Relaxed structures: P4/mmm MnPt(101) on P63/mmc MoS2(0001)

1 cell of MnPt(101) on 3 of MoS2(0001), with [11-1] along [1-100]; the film is strained by +3.2% and −2.7% in the plane and −0.3% along its normal. The learned potential PET-MAD placed the film on the substrate, for up to three pairs of terminations. DFT then relaxed up to 6 Å on each side of the interface, with the rest of the substrate held and the rest of the film rigid, and the same atoms of each slab alone.

The strained slab of P4/mmm MnPt(101) alone (12 Mn and 12 Pt atoms), relaxed in r2SCAN+rVV10:
24
Lattice="0 5.4989 0 -4.7622 -2.7494 0 0 0 25.6" pbc="T T F"
Mn -3.047 -1.001 7.173
Mn -0.665 3.123 7.173
Pt -0.651 0.398 7.291
Pt -3.033 1.773 7.291
Mn -1.579 1.539 9.44
Mn -3.961 2.914 9.44
Pt -3.971 0.146 9.471
Pt -1.59 4.271 9.47
Mn -2.443 0.044 11.681
Pt -0.064 1.415 11.697
Pt -2.445 2.79 11.697
Mn -0.061 4.168 11.681
Mn -3.318 -1.472 13.914
Pt -0.936 -0.098 13.914
Pt -3.318 1.277 13.914
Mn -0.936 2.652 13.914
Pt -4.21 -0.269 16.142
Mn -1.829 1.106 16.142
Mn -4.21 2.481 16.142
Pt -1.829 3.855 16.142
Mn -2.722 -0.44 18.37
Pt -0.341 0.935 18.37
Pt -2.722 2.309 18.37
Mn -0.341 3.684 18.37
